Crystal record: Rh2Cl2IBr3 (P1)

Rh2Cl2IBr3 was modelled from RhClI2 (C2/m; itself a constructed crystal) by replacing 75% of the I by Br in an ordered pattern.

How was it computed?
The geometry is from HSE06+D3 (VASP, 450 eV cutoff). Values from r2SCAN+D3(BJ) (our DFT code) and rVV10 (our DFT code) follow a separate relaxation.

Computing times, on virtual CPUs of a shared AMD EPYC server
Method | k-points | One run
HSE06+D3 (VASP) | 2×2×2 | not given
rVV10 (our DFT code) | 5×5×4 | 97 s on 1 CPU
r2SCAN+D3(BJ) (our DFT code) | 5×5×4 | 2.2 min on 1 CPU
One run is the wall time to compute the 8-atom cell from scratch, at fixed geometry with those k-points, plus any analysis of its bands, orbitals and charges, which differs between methods. Semilocal runs correct the energies, forces and stresses of HSE06+D3 (VASP) for a coarse k-mesh, and a single run's time leaves them out.

Spin-orbit coupling is left out of the properties listed below, though the crystal holds I. The formation energy's elemental references include the Br2 molecule and the I2 molecule. HSE06+D3 (VASP): In tests on layered crystals, this functional mostly had a layer's own lattice within 1%, but put the layers 2 to 3% too far apart. The HSE06+D3 k-mesh is coarse, which can put its gap about 0.1 eV off.

Where are the atoms?
The crystal is triclinic (P1). Its primitive cell in POSCAR format:
Rh2Cl2IBr3
1.0
3.2223 -5.3957 -0.0232
3.1419 5.3471 -0.0053
-1.9148 0.0253 6.2723
Cl Rh Br I
2 2 3 1
Direct
0.2015 0.2024 0.2054
0.7941 0.7982 0.7847
0.8385 0.1645 0.9976
0.16 0.8351 0.9977
0.9188 0.5657 0.2184
0.081 0.4362 0.7733
0.4346 0.085 0.7836
0.5715 0.9129 0.2393

What does the calculation predict?
Property | HSE06+D3 | r2SCAN+D3(BJ) | rVV10
Band gap (eV) | 2.51 | 1.36 | 0.94
Formation energy (eV/atom) | n/a | −0.788 | −0.751
Volume per atom (Å³) | 26.76 | 26.17 | 26.61
Bulk modulus (GPa) | n/a | n/a | 25
Harmonic-mean electron mass (m_e) | n/a | 1.202 | 1.049
Harmonic-mean hole mass (m_e) | n/a | 2.51 | 3.02

In HSE06+D3 the gap is indirect; the valence edge is mainly Rh d, I p and Br p.

What is known of its stability?
At 0 K, HSE06+D3 finds no imaginary vibration at the zone centre. Its HSE06+D3 energy of mixing from RhClI2 and RhClBr2 in the C2/m structure is +3 meV/atom.